Relaxed structures: amorphous SiO2/HfO2 with an oxide layer of 75% Ac and 25% Cs

Each slab has the added oxide between SiO2 below and HfO2 above. Learned potentials melted, quenched and relaxed it. DFT then relaxed only its middle, for up to 12 steps.

A slab (Ac6Cs2Hf24O106Si24), relaxed in r2SCAN:
162
Lattice="10.5 0 0 0 10.5 0 0 0 30" pbc="T T F"
O 4.413 2.258 5.252
O 3.94 5.146 5.302
O 2.058 3.404 5.441
O 4.41 7.723 5.556
O 5.436 10.142 5.643
O 2.868 0.084 5.713
O 1.858 6.798 5.711
Si 3.628 3.621 5.786
O 9.622 7.086 5.76
O 0.536 1.276 5.949
O 7.02 7.79 5.918
Si 4.308 0.776 6.001
Si 3.434 6.524 6.038
O 0.703 9.109 6.13
Si 5.616 8.594 6.207
O 10.113 3.799 6.282
Si 0.883 2.815 6.37
O 7.891 5.193 6.391
Si 0.564 7.515 6.388
Si 1.424 10.497 6.449
Si 8.194 6.815 6.511
O 8.135 2.381 7.103
Si 8.693 3.921 7.055
O 3.928 3.719 7.375
O 4.317 1.161 7.592
O 3.536 6.479 7.648
O 5.439 8.671 7.824
O 1.507 2.741 7.886
O 0.491 7.145 7.984
O 1.609 0.13 8.071
O 6.822 0.281 8.12
O 8.406 7.182 8.092
Si 4.563 2.6 8.329
Si 7.302 1.797 8.387
O 6.127 2.892 8.427
O 8.848 4.271 8.616
Si 1.221 1.483 8.873
Si 9.74 7.282 9.031
Si 6.03 9.64 8.974
O 10.158 1.547 9.127
Si 3.743 6.282 9.34
O 4.943 5.227 9.838
O 4.749 10.418 9.779
O 7.82 1.76 9.931
O 4.098 2.483 9.855
O 9.886 8.68 9.874
O 4.292 7.68 10.017
Si 8.873 4.587 10.15
O 9.543 6.08 10.131
O 6.704 8.791 10.143
O 2.077 1.173 10.219
O 2.411 5.895 10.213
Si 3.717 1.019 10.442
Si 9.328 1.788 10.473
O 7.423 4.701 10.809
O 9.609 3.34 10.975
Si 5.509 8.058 11.023
Si 5.868 5.138 11.221
O 9.704 0.553 11.442
Si 9.954 9.379 11.375
O 6.203 6.732 11.608
Si 2.009 5.791 11.865
O 3.865 0.875 12.034
O 0.933 9.134 12.002
O 0.459 5.987 12.196
O 5.115 9.027 12.227
O 8.816 8.784 12.299
O 5.508 4.44 12.577
O 2.709 7.167 12.578
O 2.611 4.553 12.654
Ac 8.738 6.414 12.82
Si 4.314 10.177 13.039
Si 1.793 8.386 13.18
O 2.919 9.526 13.635
Cs 1.067 2.183 13.85
O 5.186 0.141 14.263
Ac 7.736 9.909 14.444
O 7.931 7.509 14.47
O 0.982 8.002 14.496
Ac 3.997 5.312 14.59
O 5.204 7.189 15.264
O 9.013 0.967 15.465
Cs 6.123 2.423 16.094
Ac 3.988 8.876 16.125
O 2.534 6.72 16.405
O 9.508 8.698 16.377
Hf 0.639 7.586 16.548
O 3.206 4.164 16.574
Ac 7.364 7.169 16.684
O 6.207 9.759 16.716
O 9.88 5.969 16.86
O 6.395 4.961 17.199
O 1.656 9.415 17.498
Ac 9.633 0.162 17.649
Hf 2.801 5.324 18.039
O 7.56 1.277 18.515
O 7.792 8.969 18.527
O 4.418 1.232 18.604
O 1.113 1.401 18.591
O 4.451 6.612 18.554
O 1.005 6.863 18.56
O 4.291 9.238 18.604
Hf 6.172 10.218 18.72
Hf 9.925 5.426 18.834
Hf 2.672 0.08 18.913
O 7.965 6.239 18.998
O 1.248 4.309 19.077
Hf 5.935 5.225 19.057
O 4.102 4.152 19.259
O 9.369 3.558 19.45
Hf 0.778 2.588 20.108
O 6.42 3.607 20.127
O 9.802 8.944 20.116
Hf 7.935 2.281 20.188
Hf 4.591 2.466 20.195
Hf 4.363 7.853 20.213
Hf 8.005 7.917 20.209
Hf 0.965 7.896 20.32
O 6.156 8.973 20.37
O 2.494 9.254 20.371
O 2.681 1.593 20.606
O 6.162 1.153 20.694
O 9.721 1.358 20.695
O 9.871 6.408 20.677
O 6.04 6.509 20.71
O 2.712 6.641 20.723
O 0.939 2.466 22.342
O 4.441 2.463 22.34
O 7.941 2.463 22.34
O 0.94 7.716 22.35
O 4.439 7.714 22.345
O 7.945 7.713 22.348
O 0.942 5.19 22.542
O 4.441 5.19 22.541
O 7.944 5.188 22.54
O 0.942 10.439 22.539
O 4.443 10.438 22.537
O 7.946 10.437 22.54
Hf 2.692 1.053 22.825
Hf 6.195 1.051 22.824
Hf 9.693 1.053 22.826
Hf 2.692 6.304 22.833
Hf 6.193 6.302 22.831
Hf 9.692 6.304 22.834
Hf 0.941 3.716 23.928
Hf 4.441 3.714 23.926
Hf 7.942 3.714 23.926
Hf 0.942 8.969 23.932
Hf 4.443 8.967 23.929
Hf 7.944 8.966 23.93
O 2.694 2.422 24.296
O 6.192 2.422 24.294
O 9.689 2.421 24.299
O 2.698 7.673 24.305
O 6.19 7.674 24.299
O 9.69 7.671 24.308
O 2.691 4.862 24.356
O 6.192 4.862 24.354
O 9.692 4.862 24.356
O 2.692 10.115 24.352
O 6.194 10.115 24.351
O 9.695 10.113 24.355

A slab (Ac6Cs2Hf24O106Si24), relaxed in r2SCAN:
162
Lattice="10.5 0 0 0 10.5 0 0 0 30" pbc="T T F"
O 0.461 9.756 5.194
O 0.655 1.933 5.299
O 9.621 7.134 5.389
O 3.019 0.403 5.626
O 9.746 4.379 5.693
Si 1.363 0.512 5.803
Si 9.87 8.713 5.887
O 8.379 9.39 5.877
Si 10.28 2.947 6.284
Si 9.252 5.818 6.337
O 5.738 10.232 6.306
O 7.651 5.815 6.742
O 3.642 8.702 6.744
Si 4.124 10.233 6.684
O 8.962 2.128 6.822
O 4.944 6.432 6.82
Si 7.14 9.61 6.934
O 2.16 6.698 7.283
O 0.056 8.493 7.34
O 1.25 0.537 7.419
Si 6.43 6.566 7.535
Si 3.674 7.267 7.455
O 0.745 3.134 7.599
O 6.796 8.162 7.598
O 10.139 5.967 7.693
Si 0.728 7.141 7.935
O 7.773 0.113 8.048
O 4.055 0.388 8.177
Si 8.644 1.46 8.274
Si 0.999 1.764 8.456
O 10.044 1.383 9.112
O 6.143 5.999 9.056
O 3.961 7.389 9.05
O 7.623 2.26 9.311
O 2.262 1.782 9.478
O 1.101 7.21 9.53
Si 3.764 1.102 9.594
O 4.955 2.197 9.845
O 5.767 8.447 10.122
Si 5.072 6.85 10.168
Si 6.454 1.936 10.455
Cs 8.648 4.982 10.586
Cs 9.294 9.405 10.621
O 3.973 10.448 10.731
O 6.545 0.347 10.862
Si 2.084 6.879 10.909
O 3.614 6.287 10.964
Si 5.39 9.686 11.046
O 5.986 6.44 11.539
O 6.779 2.873 11.744
O 1.15 5.773 11.656
O 2.099 8.292 11.693
O 1.162 0.167 12.502
O 5.413 8.924 12.516
Si 6.224 7.473 12.746
O 7.83 7.698 12.834
Si 1.378 9.141 12.907
O 10.393 8.374 13
Si 0.62 5.226 13.108
O 0.535 3.659 13.176
O 5.013 1.659 13.262
Si 6.228 2.653 13.325
O 9.612 5.884 13.268
Si 9.245 7.432 13.634
O 6.019 4.163 14.026
O 5.592 6.867 14.129
O 7.46 2.063 14.244
O 1.517 5.966 14.285
O 2.155 9.052 14.322
Ac 1.073 1.669 14.465
O 7.009 9.861 14.538
Ac 4.435 10.249 14.708
O 9.507 0.54 14.855
Si 5.424 5.421 14.916
Si 7.918 0.596 15.004
O 9.143 7.695 15.189
O 3.867 5.038 15.271
O 3.362 1.708 15.568
Si 2.225 5.348 15.603
O 1.78 3.852 15.944
O 6.211 5.591 16.296
Ac 0.651 8.396 16.504
O 7.528 0.85 16.576
Ac 7.707 3.539 16.624
Ac 7.289 8.226 16.662
O 1.593 0.047 16.788
Hf 3.612 3.175 16.81
O 2.144 6.307 16.877
O 5.343 9.714 16.865
O 9.139 5.329 17.056
O 5.459 2.535 17.228
O 9.271 9.39 17.797
Hf 5.879 0.715 18.069
O 2.66 2.595 18.418
Hf 1.986 0.711 18.544
O 4.042 4.541 18.562
O 0.132 1.583 18.848
O 7.574 1.854 18.807
O 7.445 7.008 18.8
O 0.394 7.057 18.765
O 4.04 0.497 18.896
O 0.584 4.52 18.886
O 7.301 4.487 18.852
O 4.028 6.998 18.852
Hf 9.293 5.578 18.963
Hf 8.988 0.412 19.124
Hf 2.266 5.77 19.098
Hf 5.647 5.732 19.242
O 6.815 9.764 19.33
O 1.663 9.506 19.581
Ac 4.038 8.904 20.212
Hf 3.86 3.009 20.297
Hf 0.481 3.078 20.336
Hf 7.353 3.091 20.421
Hf 0.399 8.206 20.407
Hf 7.607 8.219 20.404
O 9.194 4.14 20.471
O 9.271 9.479 20.526
O 2.335 4.317 20.601
O 5.538 4.336 20.659
O 2.178 1.708 20.81
O 5.632 1.796 20.774
O 9.195 6.918 20.805
O 2.089 7.031 20.788
O 5.846 7.128 20.821
O 9.092 1.668 20.888
O 0.428 2.896 22.5
O 3.925 2.898 22.497
O 7.427 2.899 22.498
O 0.431 8.149 22.494
O 3.929 8.148 22.495
O 7.431 8.149 22.495
O 0.428 0.369 22.694
O 3.928 0.371 22.691
O 7.43 0.373 22.692
O 0.425 5.621 22.694
O 3.929 5.621 22.693
O 7.426 5.621 22.692
Hf 2.177 1.485 22.982
Hf 5.679 1.485 22.98
Hf 9.179 1.486 22.983
Hf 2.177 6.735 22.978
Hf 5.678 6.736 22.979
Hf 9.175 6.735 22.98
Hf 0.426 4.149 24.084
Hf 3.927 4.148 24.082
Hf 7.425 4.149 24.082
Hf 0.428 9.396 24.081
Hf 3.928 9.399 24.08
Hf 7.429 9.399 24.08
O 2.177 8.103 24.449
O 2.178 0.044 24.508
O 5.677 0.045 24.504
O 9.177 0.045 24.509
O 2.178 2.853 24.455
O 5.677 2.852 24.452
O 9.179 2.854 24.455
O 2.177 5.294 24.505
O 5.677 5.295 24.507
O 9.174 5.294 24.508
O 5.68 8.104 24.45
O 9.178 8.104 24.451

A slab (Ac6Cs2Hf24O106Si24), relaxed in r2SCAN:
162
Lattice="10.5 0 0 0 10.5 0 0 0 30" pbc="T T F"
O 3.448 8.718 5.132
O 0.634 7.739 5.287
O 6.03 9.548 5.262
O 8.596 8.468 5.62
O 4.009 0.845 5.728
Si 4.506 9.771 5.843
O 7.993 0.663 5.894
Si 2.166 7.961 5.858
O 9.42 3.087 6.012
Si 7.485 9.611 6.035
O 9.349 5.873 6.104
O 2.666 6.396 6.084
O 3.148 3.468 6.196
Si 9.773 7.464 6.176
O 10.472 0.589 6.278
Si 9.185 1.55 6.572
Si 3.411 1.947 6.791
Si 9.834 4.478 6.817
Si 2.521 4.906 6.792
O 0.948 4.583 6.966
O 1.863 9.152 6.972
Si 1.078 0.036 7.334
O 2.069 1.305 7.449
O 4.611 9.432 7.441
O 7.209 9.273 7.598
O 10.144 7.732 7.753
O 4.399 2.02 8.088
O 3.348 5.159 8.149
O 8.902 1.745 8.172
O 9.188 4.302 8.306
Si 5.838 8.989 8.396
O 0.243 10.16 8.674
O 5.655 7.423 8.784
Si 10.281 8.631 9.092
Si 9.059 2.988 9.274
Si 4.308 2.019 9.695
O 5.8 9.833 9.746
Si 3.364 4.945 9.755
O 8.861 8.658 9.889
O 0.828 7.801 10.023
O 3.48 3.394 10.144
O 7.344 6.044 10.15
Si 5.906 6.709 10.19
O 3.435 0.802 10.346
O 5.733 2.069 10.365
O 10.227 2.685 10.412
O 7.994 3.627 10.355
O 2.074 5.575 10.46
O 4.726 5.605 10.45
O 9.912 5.613 10.699
Si 8.385 5.137 10.976
Si 0.799 6.463 10.961
Si 6.061 9.436 11.279
O 5.886 7.802 11.392
Si 8.86 9.114 11.463
O 10.234 9.973 11.494
O 7.508 9.997 11.712
Si 3.652 0.499 11.938
Si 10.393 2.581 12.038
O 4.933 9.996 12.25
O 1.061 1.517 12.255
Ac 5.781 3.371 12.284
O 2.441 9.929 12.306
O 8.054 5.054 12.543
O 0.918 6.777 12.522
O 8.79 7.947 12.523
Si 0.913 10.427 12.485
O 3.977 1.765 12.839
O 9.019 2.12 12.864
O 0.467 3.828 12.974
Cs 3.61 7.077 13.611
Ac 9.59 6.444 13.986
O 0.422 10.082 13.953
O 4.873 4.462 14.22
Si 8.524 2.357 14.421
O 6.953 2.691 14.527
Si 0.563 3.675 14.63
O 9.401 3.671 14.98
Cs 4.758 0.066 15.336
O 1.095 2.329 15.325
O 1.101 5.019 15.302
O 8.875 1.198 15.499
Hf 0.407 0.403 15.708
Hf 5.736 3.921 15.819
O 10.203 8.986 16.249
O 6.571 7.98 16.387
O 2.094 10.152 16.384
O 7.376 4.909 16.598
O 4.769 5.458 16.8
O 4.83 2.571 17.019
Ac 2.575 4.72 17.446
Hf 6.389 6.447 17.492
Ac 8.131 9.444 17.529
Hf 1.211 8.841 17.627
Ac 9.107 3.055 17.773
O 10.047 0.818 17.906
O 1.659 6.957 17.917
O 6.326 0.414 18.62
O 0.678 3.823 18.789
O 7.858 7.155 18.816
O 10.128 8.795 18.849
Hf 5.096 2.066 18.961
O 6.719 3.315 19.066
O 1.707 10.207 19.122
O 5.371 6.654 19.322
O 3.35 2.946 19.431
Hf 10.22 0.175 19.91
O 9.106 2.174 20.141
O 2.725 5.358 20.076
Ac 0.29 6.77 20.131
O 8.325 10.009 20.13
O 4.342 0.406 20.218
Hf 1.678 3.39 20.502
O 8.448 5.192 20.601
Hf 7.077 6.677 20.607
Hf 6.442 10.346 20.599
O 3.257 8.234 20.659
Hf 7.696 3.325 20.827
Hf 4.052 6.495 20.841
Hf 2.632 10.076 20.834
O 1.087 1.445 21.09
O 6.276 1.762 21.214
O 6.081 8.434 21.249
O 5.804 5.221 21.309
O 0.657 8.98 21.251
O 0.611 4.827 21.367
O 2.083 3.34 22.885
O 7.333 3.33 22.886
O 2.085 6.829 22.88
O 7.334 6.832 22.883
O 2.085 10.332 22.884
O 7.335 10.326 22.886
O 4.808 3.33 23.079
O 10.056 3.335 23.076
O 4.809 6.83 23.076
O 10.059 6.832 23.073
O 4.809 10.329 23.076
O 10.061 10.335 23.079
Hf 0.673 1.585 23.369
Hf 5.924 1.579 23.37
Hf 0.676 5.083 23.366
Hf 5.924 5.081 23.369
Hf 0.676 8.581 23.364
Hf 5.928 8.579 23.369
Hf 3.339 3.331 24.468
Hf 8.59 3.332 24.469
Hf 3.34 6.829 24.465
Hf 8.593 6.83 24.466
Hf 3.341 10.328 24.467
Hf 8.591 10.33 24.468
O 2.047 1.587 24.838
O 7.296 1.58 24.839
O 2.048 5.087 24.842
O 7.299 5.084 24.839
O 2.049 8.581 24.836
O 7.299 8.581 24.843
O 4.487 1.578 24.892
O 9.737 1.583 24.894
O 4.489 5.08 24.893
O 9.74 5.082 24.892
O 4.489 8.579 24.893
O 9.741 8.58 24.889

A slab (Ac6Cs2Hf24O106Si24), relaxed in r2SCAN:
162
Lattice="10.5 0 0 0 10.5 0 0 0 30" pbc="T T F"
O 0.962 0.732 5.412
O 6.463 9.793 5.358
O 8.982 10.395 5.419
O 3.79 0.089 5.64
O 8.366 7.775 5.596
O 9.45 2.54 5.66
O 7.145 3.904 5.739
Si 7.912 9.303 5.937
Si 9.97 1.032 6.019
O 9.337 5.275 5.969
O 4.889 5.607 6.042
O 4.597 8.189 6.087
Si 5.062 9.721 6.196
Si 2.286 0.317 6.276
O 4.737 3.018 6.282
Si 8.681 3.822 6.307
Si 5.747 4.28 6.474
Si 9.066 6.73 6.651
Si 4.341 6.861 6.947
O 0.046 7.358 6.981
O 1.889 9.407 6.988
O 2.49 1.681 7.149
O 2.732 6.909 7.293
Si 3.699 2.698 7.472
Si 1.471 7.931 7.545
O 9.979 0.842 7.635
O 7.829 9.237 7.571
O 5.452 10.163 7.736
O 8.748 3.639 7.927
O 8.011 6.479 7.911
O 3.157 4.156 8.012
O 6.177 4.528 8.025
O 5.326 6.929 8.257
Si 6.609 5.971 8.632
Si 6.807 9.943 8.626
O 4.516 2.015 8.691
O 0.675 4.201 8.651
O 7.732 0.718 9.104
Si 9.353 0.808 9.11
O 1.145 8.049 9.102
Si 9.706 3.774 9.225
Si 2.162 4.129 9.325
O 9.749 2.229 9.84
O 2.322 2.555 9.91
O 6.431 9.149 9.991
O 10.106 10.154 9.988
Si 3.919 2.184 10.191
O 6.929 5.997 10.153
Si 0.78 9.025 10.303
O 9.283 4.713 10.468
O 2.587 5.069 10.549
O 2.124 9.884 10.579
O 4.135 0.843 11.034
O 4.511 3.356 11.123
O 0.357 8.13 11.532
O 4.73 5.807 11.637
Si 6.31 6.039 11.618
Si 6.154 9.081 11.626
Si 3.289 10.119 11.692
O 4.456 8.981 11.844
Si 3.52 4.485 11.937
Ac 0.643 1.859 12.144
Si 8.965 4.845 12.107
O 6.528 7.557 12.194
O 7.335 5.037 12.408
O 2.214 3.491 12.481
O 6.831 10.143 12.543
O 9.456 3.508 12.797
O 9.636 6.193 12.762
Si 0.393 7.286 12.94
O 2.521 10.493 13.034
O 1.766 6.546 13.281
Cs 5.564 1.955 13.517
O 3.95 4.684 13.561
Ac 4.172 7.149 13.919
O 10.417 8.384 14.037
O 0.584 1.902 14.472
Ac 2.001 3.978 14.984
Ac 8.387 7.929 15.314
Ac 1.289 10.294 15.298
Cs 8.502 2.84 15.532
O 6.086 7.246 15.459
O 2.795 8.408 15.53
O 3.147 1.573 15.759
O 3.571 5.744 16.169
O 0.701 6.252 16.273
O 8.426 5.923 16.666
O 9.767 9.535 16.671
O 4.951 10.156 16.709
Si 4.256 1.125 16.793
Hf 2.375 7.156 16.893
O 5.385 2.275 17.073
O 0.572 3.737 17.325
Ac 5.734 5.969 17.379
Hf 10.057 5.675 17.763
O 1.456 8.481 18.215
O 0.995 0.76 18.442
O 3.643 0.93 18.4
O 3.867 7.678 18.393
O 8.966 0.983 18.5
O 8.961 4.067 18.545
Hf 5.01 9.426 18.585
Hf 10.224 9.56 18.577
Hf 10.408 2.511 18.734
O 9.436 7.575 18.669
O 6.616 8.313 18.667
O 4.131 4.197 18.753
Hf 5.041 2.428 19.096
O 1.496 5.932 19.16
O 6.045 0.465 19.444
O 6.8 5.895 19.676
O 1.398 2.756 20.038
O 6.716 2.821 20.015
Hf 2.662 4.494 20.04
Hf 7.974 7.59 20.015
Hf 2.426 7.858 20
Hf 2.292 0.748 20.072
Hf 7.843 0.955 20.115
Hf 7.96 4.399 20.205
O 3.771 9.525 20.358
O 1.187 9.562 20.425
O 8.773 9.567 20.398
O 3.787 2.387 20.65
O 9.19 2.53 20.621
O 9.17 5.997 20.675
O 3.583 6.159 20.693
O 7.861 0.809 22.238
O 7.861 4.305 22.238
O 7.863 7.803 22.235
O 2.608 0.804 22.252
O 2.609 4.293 22.259
O 2.611 7.791 22.251
O 5.132 0.805 22.435
O 10.386 0.805 22.447
O 5.134 4.303 22.441
O 5.135 7.801 22.432
O 10.389 7.806 22.442
O 10.387 4.303 22.45
Hf 4.014 2.553 22.737
Hf 9.271 2.555 22.73
Hf 4.016 6.051 22.736
Hf 9.272 6.056 22.726
Hf 4.018 9.552 22.729
Hf 9.273 9.555 22.727
Hf 1.354 0.801 23.838
Hf 6.602 0.806 23.82
Hf 1.352 4.3 23.843
Hf 6.605 4.306 23.823
Hf 1.353 7.801 23.836
Hf 6.605 7.805 23.818
O 2.645 2.546 24.216
O 7.892 2.559 24.195
O 2.644 6.05 24.211
O 7.893 6.059 24.19
O 2.645 9.547 24.2
O 7.892 9.556 24.188
O 0.202 2.553 24.267
O 5.453 2.555 24.257
O 0.201 6.056 24.263
O 5.454 6.058 24.257
O 0.202 9.553 24.264
O 5.454 9.555 24.25

A slab (Ac6Cs2Hf24O106Si24), relaxed in r2SCAN:
162
Lattice="10.5 0 0 0 10.5 0 0 0 30" pbc="T T F"
O 3.967 4.629 5.144
O 3.258 1.998 5.379
O 1.226 3.705 5.435
O 4.621 7.228 5.476
Si 2.859 3.557 5.739
O 6.643 5.344 5.806
Si 5.016 5.669 5.891
O 6.356 9.007 6.141
O 9.648 1.973 6.207
O 9.304 4.615 6.187
O 8.404 7.239 6.245
O 3.869 9.921 6.195
Si 10.417 3.417 6.417
Si 4.815 8.59 6.41
O 8.76 9.915 6.368
Si 3.644 0.997 6.625
Si 8.084 5.656 6.571
Si 7.81 8.662 6.773
Si 8.967 0.831 7.156
O 5.014 1.647 7.214
O 2.965 3.715 7.35
O 4.716 5.544 7.468
O 7.546 1.38 7.714
O 2.458 1.23 7.768
O 0.539 3.223 7.936
O 4.599 8.04 7.94
O 2.336 6.853 8.124
O 8.011 5.58 8.2
Si 2.073 2.758 8.302
Si 6.07 1.26 8.361
Si 3.93 6.607 8.366
O 7.625 8.585 8.406
O 9.85 0.458 8.45
O 5.637 10.237 8.73
O 10.43 6.488 8.924
O 0.984 8.976 9.015
Si 1.262 7.409 9.207
Si 9.154 5.638 9.335
Si 6.619 9.213 9.516
O 5.959 2.253 9.61
O 2.397 3.352 9.737
Si 0.156 10.227 9.694
O 4.149 6.146 9.876
O 1.146 0.832 10.353
O 5.989 8.038 10.427
O 7.323 10.242 10.545
O 9.135 4.921 10.682
O 1.834 7.087 10.698
O 9.848 9.536 10.947
Si 5.74 2.748 11.143
Si 3.24 6.41 11.177
Si 2.793 3.429 11.287
O 4.162 2.623 11.486
O 6.372 4.119 11.53
O 2.915 4.968 11.827
Si 1.321 1.123 12.008
Si 5.553 8.048 12.008
Si 6.853 0.054 12.073
O 1.623 2.738 12.126
O 6.496 1.633 12.156
O 4.037 7.431 12.15
O 5.546 9.636 12.434
O 10.279 0.99 12.556
Si 9.695 9.949 12.581
O 2.383 0.219 12.711
Ac 8.43 3.663 12.809
O 6.6 7.283 12.912
O 8.111 10.184 12.978
O 10.343 8.974 13.63
Cs 0.569 6.14 13.697
O 10.107 3.404 14.327
O 7.772 5.388 14.283
Si 6.747 6.638 14.442
Cs 3.933 3.344 14.55
Ac 3.032 9.495 14.802
O 5.303 6.092 14.926
O 7.321 7.701 15.532
Si 10.132 2.646 15.747
O 9.291 1.23 15.76
O 3.71 0.942 15.938
O 2.415 7.048 15.9
Ac 9.625 9.255 16.175
O 1.129 2.587 16.324
O 10.134 6.501 16.286
O 1.368 10.149 16.298
O 4.731 8.558 16.354
Hf 4.273 6.587 16.654
O 9.094 3.402 16.785
O 7.223 0.026 16.915
O 3.949 4.567 17.035
Hf 2.305 1.197 17.216
Ac 8.069 5.553 17.173
Hf 6.432 8.79 17.42
Hf 1.162 6.573 17.477
Hf 8.031 1.754 17.565
O 5.941 6.653 17.954
O 8.293 8.202 18.035
O 6.963 3.281 18.384
O 0.449 8.133 18.404
O 3.22 6.666 18.456
O 9.485 1.242 18.688
O 2.663 0.093 18.838
Hf 3.35 4.511 18.841
O 1.336 5.02 18.789
O 2.76 2.606 18.852
O 9.01 5.971 19.331
O 5.797 8.754 19.338
O 6.238 1.028 19.567
O 5.147 4.783 19.911
Hf 9.241 7.972 19.858
Hf 5.866 6.728 20.139
Ac 2.452 8.487 20.082
Hf 6.176 2.899 20.218
Hf 2.626 1.261 20.499
O 8.389 9.798 20.532
Hf 9.701 0.826 20.635
O 0.864 10.348 20.672
Ac 10.393 4.784 20.765
Hf 5.979 10.077 20.839
O 0.403 7.377 21.005
O 7.561 7.369 21.019
O 4.067 10.256 20.989
O 0.77 2.376 21.067
O 4.298 2.418 21.072
O 7.951 2.522 21.091
O 4.398 7.435 21.134
O 2.517 0.908 22.735
O 6.014 0.91 22.733
O 9.512 0.908 22.73
O 2.517 6.159 22.733
O 6.01 6.159 22.735
O 9.515 6.158 22.73
O 2.518 3.436 22.926
O 6.011 3.436 22.927
O 9.516 3.433 22.925
O 2.517 8.685 22.926
O 6.013 8.687 22.925
O 9.515 8.685 22.925
Hf 0.767 2.32 23.213
Hf 4.264 2.318 23.217
Hf 7.764 2.32 23.215
Hf 0.765 7.571 23.212
Hf 4.265 7.568 23.216
Hf 7.764 7.571 23.214
Hf 2.517 4.905 24.317
Hf 6.014 4.904 24.319
Hf 9.516 4.905 24.314
Hf 2.517 10.155 24.317
Hf 6.016 10.156 24.317
Hf 9.516 10.158 24.314
O 4.269 0.949 24.693
O 7.767 0.95 24.689
O 0.761 0.951 24.687
O 0.768 3.757 24.74
O 4.263 3.755 24.748
O 7.764 3.755 24.741
O 0.762 6.199 24.683
O 4.265 6.198 24.691
O 7.767 6.197 24.684
O 0.767 9.009 24.738
O 4.266 9.006 24.744
O 7.764 9.007 24.74

A slab (Ac6Cs2Hf24O106Si24), relaxed in r2SCAN:
162
Lattice="10.5 0 0 0 10.5 0 0 0 30" pbc="T T F"
O 2.502 4.258 5.035
O 5.231 5.897 5.258
O 10.445 3.09 5.454
Si 3.899 4.96 5.685
O 7.493 2.953 5.879
O 7.966 6.501 5.914
Si 1.437 3.488 6.049
O 4.702 3.563 6.013
Si 9.06 3.06 6.394
Si 6.396 6.218 6.402
O 0.376 6.528 6.427
O 2.119 2.193 6.713
O 3.147 6.063 6.658
Si 6.14 3.351 6.762
Si 9.309 6.097 6.797
O 9.16 4.525 7.039
O 6.425 4.864 7.339
Si 1.668 5.991 7.348
O 5.918 7.503 7.257
O 9.197 1.808 7.428
O 1.319 4.409 7.408
O 5.834 2.175 7.831
O 5.696 10.062 7.996
O 3.481 0.656 8.077
O 9.209 6.753 8.245
Si 2.323 1.757 8.265
Si 6.169 8.598 8.417
Si 5.029 0.92 8.496
O 7.749 8.847 8.608
O 0.892 1.212 8.787
O 1.892 6.64 8.828
Si 9.854 1.72 8.91
O 4.72 8.053 9.268
O 2.759 2.848 9.387
Si 8.799 7.815 9.38
O 9.866 3.207 9.664
Si 3.2 7.517 9.681
O 10.105 8.523 9.974
O 5.209 1.212 10.082
O 2.265 8.745 10.21
O 9.314 0.991 10.283
O 7.908 7.119 10.542
Cs 6.755 4.259 10.706
O 3.491 6.47 10.899
Si 2.32 2.999 10.963
Si 0.851 8.526 11.044
Si 9.965 2.384 11.112
O 1.881 4.502 11.277
O 1.046 2.111 11.414
Si 4.74 1.311 11.633
O 1.039 7.015 11.742
O 3.631 2.494 11.789
O 6.296 8.815 11.798
Si 2.288 5.95 11.896
Si 7.413 7.606 12.074
O 0.631 9.559 12.231
O 4.226 10.396 12.158
O 9.092 2.684 12.358
O 6.029 1.701 12.54
O 6.735 6.353 12.769
O 8.64 8.235 12.869
Si 5.141 9.247 12.899
Ac 8.763 0.112 13.112
O 2.66 5.795 13.43
O 4.09 8.146 13.37
O 6.01 3.873 14.027
Cs 9.395 5.237 13.978
Si 6.224 2.304 14.082
O 5.994 9.757 14.196
Ac 4.927 5.994 14.368
Ac 1.783 8.678 14.366
O 7.683 1.828 14.596
O 10.472 10.459 14.852
O 3.168 10.373 15.179
O 5.243 1.718 15.295
Hf 4.883 9.888 15.957
O 0.656 2.22 16.202
Si 0.072 0.661 16.284
O 1.284 7.31 16.398
O 4.758 7.889 16.373
Ac 3.277 2.553 16.526
O 4.462 4.908 16.613
O 9.301 4.103 16.875
O 9.125 0.879 16.965
Ac 7.197 2.236 16.994
Si 0.224 3.444 17.243
O 1.582 4.304 17.177
O 9.245 7.259 17.348
O 0.995 10.332 17.308
O 6.255 0.018 17.412
O 6.813 6.064 17.507
Si 0.335 7.143 17.637
O 3.747 0.153 17.761
Hf 4.881 6.423 17.799
Hf 8.453 5.482 18.292
O 0.275 5.856 18.738
O 0.218 3.058 18.845
Ac 8.977 9.738 18.767
O 3.334 3.083 18.901
O 7.435 3.773 18.927
O 0.615 8.253 18.881
O 3.268 5.909 18.985
O 3.721 8.435 19.033
Hf 2.111 9.864 19.016
O 6.838 8.771 19.2
Hf 5.188 10.04 19.205
Hf 1.898 4.555 19.34
O 5.749 1.379 19.844
O 0.643 0.396 19.955
O 5.464 6.41 20.009
O 8.576 1.277 20.065
O 8.611 6.314 20.124
O 3.424 0.333 20.269
Hf 10.402 2.08 20.635
Hf 3.844 2.228 20.62
Hf 7.192 2.712 20.588
Hf 3.557 7.215 20.639
Hf 0.155 7.215 20.695
Hf 6.987 7.5 20.688
O 1.737 5.954 20.929
O 1.855 3.186 21.021
O 1.864 8.541 21.038
O 8.993 8.596 21.113
O 5.353 3.491 21.193
O 8.974 3.516 21.213
O 5.257 8.725 21.181
O 0.12 2.216 22.776
O 3.617 2.216 22.776
O 7.119 2.219 22.775
O 0.121 7.467 22.778
O 3.618 7.467 22.779
O 7.122 7.468 22.778
O 0.125 4.744 22.973
O 3.624 4.743 22.972
O 7.125 4.745 22.97
O 0.123 9.992 22.972
O 3.623 9.992 22.972
O 7.124 9.993 22.969
Hf 1.873 3.628 23.262
Hf 5.374 3.629 23.26
Hf 8.874 3.63 23.26
Hf 1.873 8.879 23.264
Hf 5.373 8.88 23.261
Hf 8.873 8.88 23.262
Hf 0.124 0.965 24.36
Hf 3.624 0.965 24.36
Hf 7.124 0.966 24.358
Hf 0.126 6.215 24.362
Hf 3.626 6.213 24.362
Hf 7.125 6.214 24.361
O 1.87 2.258 24.735
O 5.371 2.259 24.731
O 8.871 2.259 24.731
O 1.871 7.508 24.737
O 5.371 7.509 24.734
O 8.873 7.509 24.735
O 1.876 5.066 24.787
O 5.376 5.068 24.786
O 8.875 5.068 24.786
O 1.874 10.317 24.786
O 5.375 10.318 24.785
O 8.873 10.318 24.786
